Relaxed point defects in Ge2AsTe6 (C2/c)

Each is one defect in a periodic cell, named by the atoms that it adds and removes. Nearby atoms may have rearranged, and its site needn't be the most stable one. Unless it was free, the lattice is the bulk crystal's, which may come from another functional.

One interstitial N atom (As8Ge16NTe48), relaxed in r2SCAN+rVV10 with the lattice free:
73
Lattice="3.5156 -11.4437 -6.3701 -6.9917 -0.0225 12.8037 -21.0728 22.9122 12.7716" pbc="T T T"
Te -0.061 -6.965 -3.577
Te -1.594 -8.281 -0.486
Te -1.767 -4.618 -0.451
Te -0.926 -0.986 -0.192
Te -5.257 -1.15 0.44
Te -3.198 -3.126 2.55
Te -3.457 -6.934 2.605
Te -2.604 1.099 3.012
Ge -5.484 -4.73 3.106
Ge -4.776 -0.964 3.338
Te -7.892 4.673 3.327
Te -7.008 1.125 3.671
Te -7.011 -2.532 3.773
As -2.809 -4.966 4.669
As -9.574 0.803 4.666
N -4.67 -5.079 4.849
Te -12.167 8.867 5.822
Te -5.107 -8.151 5.935
Ge -7.416 4.757 6.145
Te -4.41 -1.013 6.201
Te -11.43 4.682 6.216
Ge -14.423 10.525 6.162
Te -5.638 -4.354 6.492
Te -9.587 6.724 6.501
Ge -6.606 0.93 6.598
Ge -13.623 6.597 6.651
Te -8.766 -1.158 6.84
Te -8.893 2.503 6.856
As -11.304 10.563 7.795
As -4.519 -6.573 8.18
Te -13.925 13.979 9.023
Te -14.08 10.295 9.102
Te -6.894 -3.22 9.287
Te -6.138 1.021 9.427
Te -13.139 6.737 9.449
Ge -16.151 12.327 9.359
Ge -9.198 -4.792 9.497
Te -18.341 10.458 9.711
Ge -8.394 -0.876 9.814
Ge -15.329 4.816 9.809
Ge -15.427 16.244 9.752
Te -11.154 4.831 9.858
Te -10.659 -2.517 10.073
Te -10.47 1.154 10.061
Te -17.65 14.615 10.106
As -13.079 0.813 11.098
As -20.2 18.023 11.293
Te -15.697 8.879 12.233
Te -15.844 12.544 12.303
Te -14.989 4.649 12.629
Ge -17.942 10.513 12.562
Ge -10.98 4.85 12.705
Ge -17.279 6.59 12.923
Te -20.081 12.492 12.936
Ge -10.033 1.051 12.971
Te -13.153 6.693 13.004
Te -12.403 2.476 13.23
Te -19.193 15.989 13.28
Te -19.426 19.69 13.324
As -14.86 10.567 14.248
As -21.904 16.235 14.396
Te -17.363 13.939 15.445
Te -17.611 10.253 15.456
Ge -19.638 12.312 15.721
Te -16.719 6.727 15.814
Te -21.859 10.419 16.129
Te -20.803 18.319 16.445
Te -21.136 14.623 16.487
Te -19.259 12.484 18.715
Te -23.58 12.463 19.357
Te -22.856 16.072 19.64
Te -23.046 19.679 19.551
Te -24.518 18.287 22.893
